Relaxed structures: I-42d MgSiAs2(101) on Fd-3m Ge(110)

2 cells of MgSiAs2(101) on 3 of Ge(110), with [010] along [001]; the film is strained by −1.6% and −4.1% in the plane and +2.3% along its normal. The learned potential PET-MAD placed the film on the substrate, for up to three pairs of terminations. DFT then relaxed up to 6 Å on each side of the interface, with the rest of the substrate held and the rest of the film rigid, and the same atoms of each slab alone.

The interface (40 As, 66 Ge, 6 H, 20 Mg and 20 Si atoms), relaxed in r2SCAN+rVV10:
152
Lattice="0 5.658 0 -12.0024 0 0 0 0 64" pbc="T T F"
H -11.991 1.942 7.543
H -7.991 1.942 7.543
H -3.99 1.942 7.543
H -10.001 5.136 7.54
H -6 5.136 7.54
H -1.999 5.136 7.54
Ge -11.999 2.852 8.785
Ge -7.998 2.852 8.785
Ge -3.997 2.852 8.785
Ge -9.998 4.229 8.785
Ge -5.997 4.229 8.785
Ge -1.997 4.229 8.785
Ge -9.998 0.001 10.757
Ge -5.998 0.001 10.757
Ge -1.997 0.001 10.757
Ge -11.998 1.418 10.756
Ge -7.998 1.418 10.756
Ge -3.997 1.418 10.756
Ge -12.001 2.829 12.759
Ge -8 2.829 12.759
Ge -3.999 2.829 12.759
Ge -9.999 4.246 12.759
Ge -5.999 4.246 12.759
Ge -1.998 4.246 12.759
Ge -10.002 0 14.76
Ge -6.001 0 14.76
Ge -2 0 14.76
Ge -8.002 1.415 14.76
Ge -4.001 1.415 14.76
Ge 0 1.415 14.76
Ge -8.002 2.829 16.76
Ge -4.001 2.829 16.76
Ge 0 2.829 16.76
Ge -10.002 4.244 16.76
Ge -6.001 4.244 16.76
Ge -2 4.244 16.76
Ge -10.002 0 18.761
Ge -6.001 0 18.761
Ge -2 0 18.761
Ge -8.002 1.415 18.761
Ge -4.001 1.415 18.761
Ge 0 1.415 18.761
Ge -8.002 2.829 20.761
Ge -4.001 2.829 20.761
Ge 0 2.829 20.761
Ge -10.002 4.244 20.761
Ge -6.001 4.244 20.761
Ge -2 4.244 20.761
Ge -10.002 0 22.761
Ge -6.001 0 22.761
Ge -2 0 22.761
Ge -8.002 1.415 22.761
Ge -4.001 1.415 22.761
Ge 0 1.415 22.761
Ge -7.975 2.85 24.715
Ge -0.016 2.86 24.716
Ge -2.043 4.244 24.746
Ge -4.03 2.8 24.812
Ge -9.989 4.248 24.795
Ge -5.991 4.26 24.812
Ge -0.032 1.392 26.644
Ge -7.923 1.494 26.711
Ge -9.955 0.115 26.772
Ge -2.057 5.626 26.751
Ge -4.061 1.384 26.859
Ge -6.031 5.6 26.909
Ge -0.056 2.948 28.5
Ge -9.907 4.144 28.652
Ge -7.954 2.671 28.838
Ge -2.06 4.28 28.775
Ge -4.046 2.845 28.881
Ge -6.068 4.277 29.094
As -11.744 1.322 30.216
Mg -9.185 0.941 30.326
Mg -1.842 0.044 30.828
As -3.978 1.437 31.045
As -9.597 3.979 31.445
Si -5.786 5.506 31.39
Si -11.553 2.765 31.984
As -7.519 1.175 32.322
As -1.457 3.954 32.637
Si -3.438 2.787 33.006
Si -9.252 5.535 33.204
As -5.126 4.339 33.351
As -11.036 1.284 33.698
Mg -6.958 2.735 34.34
Mg -1.098 5.642 34.521
As -3.05 1.563 35.029
As -8.88 4.27 35.136
Mg -10.848 2.731 35.728
Mg -4.846 5.56 35.728
As -6.778 1.357 36.6
As -0.777 4.186 36.6
Si -2.541 2.748 37.047
Si -8.543 5.577 37.047
As -10.386 1.168 37.724
As -4.385 3.997 37.724
Si -6.234 2.748 38.393
Si -0.233 5.577 38.393
As -1.994 1.358 38.842
As -7.995 4.187 38.842
Mg -9.93 2.735 39.718
Mg -3.929 5.564 39.718
As -5.795 1.544 40.362
As -11.796 4.373 40.362
Mg -1.656 2.731 41.012
Mg -7.658 5.56 41.012
As -9.589 1.357 41.884
As -3.588 4.186 41.884
Si -5.353 2.748 42.331
Si -11.354 5.577 42.331
As -1.195 1.168 43.008
As -7.196 3.997 43.008
Si -9.045 2.748 43.677
Si -3.044 5.577 43.677
As -4.805 1.358 44.126
As -10.806 4.187 44.126
Mg -0.739 2.735 45.002
Mg -6.74 5.564 45.002
As -8.606 1.544 45.647
As -2.605 4.373 45.647
Mg -4.468 2.731 46.296
Mg -10.469 5.56 46.296
As -0.398 1.357 47.168
As -6.399 4.186 47.168
Si -8.164 2.748 47.616
Si -2.163 5.577 47.616
As -4.006 1.168 48.292
As -10.007 3.997 48.292
Si -11.856 2.748 48.961
Si -5.855 5.577 48.961
As -7.616 1.358 49.41
As -1.615 4.187 49.41
Mg -3.55 2.735 50.286
Mg -9.551 5.564 50.286
As -11.454 1.519 50.875
As -5.423 4.379 50.956
Mg -7.354 2.773 51.556
Mg -1.183 5.474 51.682
As -3.181 1.292 52.415
As -9.278 4.217 52.483
Si -11.021 2.676 52.837
Si -5.028 5.601 52.956
As -6.891 1.205 53.554
Si -2.768 3.037 53.805
As -0.708 4.032 53.854
Si -8.736 5.627 54.354
As -10.731 1.177 54.606
As -4.341 4.351 54.844
Mg -6.688 3.194 55.205
Mg -10.438 3.51 55.608
As -8.364 4.687 56.438

The strained slab of I-42d MgSiAs2(101) alone (40 As, 20 Mg and 20 Si atoms), relaxed in r2SCAN+rVV10:
80
Lattice="0 5.658 0 -12.0024 0 0 0 0 40.32" pbc="T T F"
As -0.07 1.923 6.731
Mg -10.043 0.627 7.455
Mg -1.736 0.371 7.922
As -4.057 1.558 8.325
As -9.656 4.021 8.559
Si -11.657 2.806 8.831
As -7.667 1.221 9.294
Si -5.607 0.232 9.39
As -1.496 4.076 9.596
Si -3.335 2.788 10.213
Si -9.365 5.541 10.31
As -11.131 1.398 10.695
As -5.2 4.119 10.742
Mg -7.22 2.656 11.482
Mg -1.05 5.615 11.614
As -2.971 1.567 12.206
As -8.945 4.371 12.277
Mg -10.847 2.754 12.881
Mg -4.846 5.583 12.881
As -6.778 1.379 13.753
As -0.777 4.208 13.753
Si -2.541 2.771 14.201
Si -8.542 5.6 14.201
As -10.385 1.191 14.877
As -4.384 4.02 14.877
Si -6.233 2.771 15.546
Si -0.232 5.599 15.546
As -1.993 1.381 15.995
As -7.994 4.21 15.995
Mg -9.929 2.758 16.871
Mg -3.928 5.587 16.871
As -5.794 1.567 17.516
As -11.796 4.396 17.516
Mg -1.656 2.754 18.165
Mg -7.657 5.583 18.165
As -9.589 1.379 19.037
As -3.588 4.208 19.037
Si -5.352 2.771 19.485
Si -11.353 5.6 19.485
As -1.194 1.191 20.162
As -7.195 4.02 20.162
Si -9.045 2.771 20.83
Si -3.043 5.599 20.83
As -4.804 1.381 21.279
As -10.806 4.21 21.279
Mg -0.738 2.758 22.155
Mg -6.739 5.587 22.155
As -8.606 1.567 22.8
As -2.604 4.396 22.8
Mg -4.467 2.754 23.45
Mg -10.468 5.583 23.45
As -0.398 1.379 24.322
As -6.399 4.208 24.322
Si -8.163 2.771 24.769
Si -2.162 5.6 24.769
As -4.005 1.191 25.446
As -10.006 4.02 25.446
Si -11.856 2.771 26.115
Si -5.855 5.599 26.115
As -7.616 1.381 26.564
As -1.614 4.21 26.564
Mg -3.549 2.758 27.44
Mg -9.551 5.587 27.44
As -11.454 1.542 28.028
As -5.423 4.401 28.11
Mg -7.353 2.796 28.709
Mg -1.183 5.497 28.835
As -3.181 1.315 29.568
As -9.277 4.24 29.637
Si -11.02 2.699 29.991
Si -5.027 5.623 30.109
As -6.891 1.228 30.708
Si -2.767 3.06 30.959
As -0.708 4.054 31.008
Si -8.736 5.65 31.507
As -10.73 1.199 31.759
As -4.341 4.373 31.998
Mg -6.687 3.217 32.358
Mg -10.437 3.533 32.762
As -8.363 4.71 33.591

The interface (40 As, 66 Ge, 6 H, 20 Mg and 20 Si atoms), relaxed in r2SCAN+rVV10:
152
Lattice="0 5.658 0 -12.0024 0 0 0 0 64" pbc="T T F"
H -11.991 1.942 7.777
H -7.991 1.942 7.777
H -3.99 1.942 7.777
H -10.001 5.136 7.774
H -6 5.136 7.774
H -1.999 5.136 7.774
Ge -11.999 2.852 9.019
Ge -7.998 2.852 9.019
Ge -3.997 2.852 9.019
Ge -9.998 4.229 9.019
Ge -5.997 4.229 9.019
Ge -1.997 4.229 9.019
Ge -9.998 0.001 10.991
Ge -5.998 0.001 10.991
Ge -1.997 0.001 10.991
Ge -11.998 1.418 10.99
Ge -7.998 1.418 10.99
Ge -3.997 1.418 10.99
Ge -12.001 2.829 12.993
Ge -8 2.829 12.993
Ge -3.999 2.829 12.993
Ge -9.999 4.246 12.992
Ge -5.999 4.246 12.992
Ge -1.998 4.246 12.992
Ge -10.002 0 14.993
Ge -6.001 0 14.993
Ge -2 0 14.993
Ge -8.002 1.415 14.993
Ge -4.001 1.415 14.993
Ge 0 1.415 14.993
Ge -8.002 2.829 16.994
Ge -4.001 2.829 16.994
Ge 0 2.829 16.994
Ge -10.002 4.244 16.994
Ge -6.001 4.244 16.994
Ge -2 4.244 16.994
Ge -10.002 0 18.994
Ge -6.001 0 18.994
Ge -2 0 18.994
Ge -8.002 1.415 18.994
Ge -4.001 1.415 18.994
Ge 0 1.415 18.994
Ge -8.002 2.829 20.995
Ge -4.001 2.829 20.995
Ge 0 2.829 20.995
Ge -10.002 4.244 20.995
Ge -6.001 4.244 20.995
Ge -2 4.244 20.995
Ge -10.002 0 22.995
Ge -6.001 0 22.995
Ge -2 0 22.995
Ge -8.002 1.415 22.995
Ge -4.001 1.415 22.995
Ge 0 1.415 22.995
Ge -11.974 2.849 24.949
Ge -8.029 2.798 25.046
Ge -4.015 2.859 24.951
Ge -6.043 4.243 24.979
Ge -1.985 4.247 25.029
Ge -9.99 4.259 25.046
Ge -4.03 1.39 26.877
Ge -11.921 1.491 26.945
Ge -1.951 0.113 27.006
Ge -6.055 5.623 26.985
Ge -8.06 1.381 27.092
Ge -10.029 5.598 27.143
Ge -4.054 2.945 28.734
Ge -1.902 4.141 28.885
Ge -6.057 4.277 29.009
Ge -11.951 2.668 29.071
Ge -8.043 2.841 29.115
Ge -10.065 4.273 29.328
As -3.737 1.318 30.448
Mg -1.178 0.937 30.559
Mg -5.837 0.039 31.062
As -7.973 1.431 31.278
Si -9.782 5.501 31.624
As -1.589 3.974 31.678
Si -3.545 2.759 32.218
As -11.514 1.169 32.556
As -5.452 3.948 32.871
Si -7.433 2.781 33.239
Si -1.245 5.529 33.438
As -9.121 4.333 33.584
As -3.028 1.278 33.932
Mg -10.952 2.729 34.574
Mg -5.093 5.635 34.754
As -7.045 1.557 35.263
As -0.872 4.263 35.37
Mg -2.84 2.725 35.961
Mg -8.841 5.554 35.961
As -10.773 1.351 36.833
As -4.772 4.179 36.833
Si -6.536 2.742 37.281
Si -0.534 5.571 37.281
As -2.378 1.162 37.958
As -8.379 3.991 37.958
Si -10.228 2.742 38.626
Si -4.227 5.571 38.626
As -5.988 1.352 39.075
As -11.989 4.181 39.075
Mg -1.922 2.729 39.951
Mg -7.923 5.558 39.951
As -9.789 1.538 40.596
As -3.788 4.367 40.596
Mg -5.651 2.725 41.245
Mg -11.652 5.554 41.245
As -1.582 1.351 42.117
As -7.583 4.179 42.117
Si -9.347 2.742 42.565
Si -3.346 5.571 42.565
As -5.189 1.162 43.242
As -11.19 3.991 43.242
Si -1.037 2.742 43.911
Si -7.038 5.571 43.911
As -8.799 1.352 44.36
As -2.798 4.181 44.36
Mg -4.733 2.729 45.236
Mg -10.734 5.558 45.236
As -0.598 1.538 45.88
As -6.599 4.367 45.88
Mg -8.462 2.725 46.53
Mg -2.461 5.554 46.53
As -4.393 1.351 47.402
As -10.394 4.179 47.402
Si -0.156 2.742 47.849
Si -6.157 5.571 47.849
As -8 1.162 48.526
As -1.999 3.991 48.526
Si -3.848 2.742 49.195
Si -9.85 5.571 49.195
As -11.611 1.352 49.644
As -5.609 4.181 49.644
Mg -7.544 2.729 50.52
Mg -1.543 5.558 50.52
As -3.435 1.538 51.195
As -9.418 4.336 51.199
Mg -5.363 5.591 51.778
Mg -11.173 2.544 51.922
As -1.122 4.185 52.56
As -7.267 1.406 52.689
Si -2.932 2.861 53.09
Si -8.852 5.439 53.245
As -4.811 4.085 53.828
As -10.766 0.91 54.036
Si -0.768 5.357 54.529
Si -6.566 2.611 54.612
As -2.245 1.639 55.052
Mg -4.846 0.717 55.183
As -8.197 4.261 55.211
Mg -10.541 3.079 55.41
As -1.031 3.61 56.205

The strained slab of I-42d MgSiAs2(101) alone (40 As, 20 Mg and 20 Si atoms), relaxed in r2SCAN+rVV10:
80
Lattice="0 5.658 0 -12.0024 0 0 0 0 40.32" pbc="T T F"
As -3.364 0.775 7.222
Mg -5.876 0.228 7.948
Mg -11.538 3.532 8.14
As -8.195 1.417 8.186
As -2.15 4.47 8.367
Si -9.846 5.443 8.786
Si -3.626 2.526 8.899
As -5.619 3.754 9.351
As -11.583 1.29 9.563
Si -7.538 2.612 10.138
Si -1.436 0.055 10.318
As -9.093 4.252 10.711
As -3.251 1.355 10.853
Mg -5.219 5.377 11.472
Mg -10.997 2.767 11.617
As -6.964 1.517 12.186
As -0.933 4.372 12.197
Mg -2.834 2.74 12.881
Mg -8.835 5.569 12.881
As -10.767 1.365 13.753
As -4.766 4.194 13.753
Si -6.53 2.757 14.2
Si -0.529 5.586 14.2
As -2.372 1.177 14.877
As -8.374 4.006 14.877
Si -10.223 2.756 15.546
Si -4.222 5.585 15.546
As -5.983 1.367 15.995
As -11.984 4.196 15.995
Mg -1.916 2.744 16.871
Mg -7.918 5.573 16.871
As -9.784 1.553 17.515
As -3.783 4.382 17.515
Mg -5.645 2.74 18.165
Mg -11.647 5.569 18.165
As -1.576 1.365 19.037
As -7.577 4.194 19.037
Si -9.341 2.757 19.485
Si -3.34 5.586 19.485
As -5.184 1.177 20.161
As -11.185 4.006 20.161
Si -1.032 2.756 20.83
Si -7.033 5.585 20.83
As -8.794 1.367 21.279
As -2.793 4.196 21.279
Mg -4.728 2.744 22.155
Mg -10.729 5.573 22.155
As -0.593 1.553 22.8
As -6.594 4.382 22.8
Mg -8.457 2.74 23.449
Mg -2.455 5.569 23.449
As -4.387 1.365 24.321
As -10.389 4.194 24.321
Si -0.15 2.757 24.769
Si -6.151 5.586 24.769
As -7.995 1.177 25.445
As -1.994 4.006 25.445
Si -3.843 2.756 26.114
Si -9.844 5.585 26.114
As -11.605 1.367 26.563
As -5.604 4.196 26.563
Mg -7.539 2.744 27.439
Mg -1.538 5.573 27.439
As -3.429 1.553 28.114
As -9.413 4.351 28.119
Mg -5.357 5.606 28.698
Mg -11.167 2.559 28.842
As -1.116 4.2 29.48
As -7.261 1.421 29.608
Si -2.927 2.876 30.009
Si -8.846 5.454 30.164
As -4.805 4.099 30.748
As -10.76 0.925 30.955
Si -0.763 5.372 31.449
Si -6.561 2.626 31.531
As -2.239 1.654 31.972
Mg -4.84 0.732 32.102
As -8.192 4.276 32.13
Mg -10.536 3.094 32.329
As -1.026 3.625 33.125
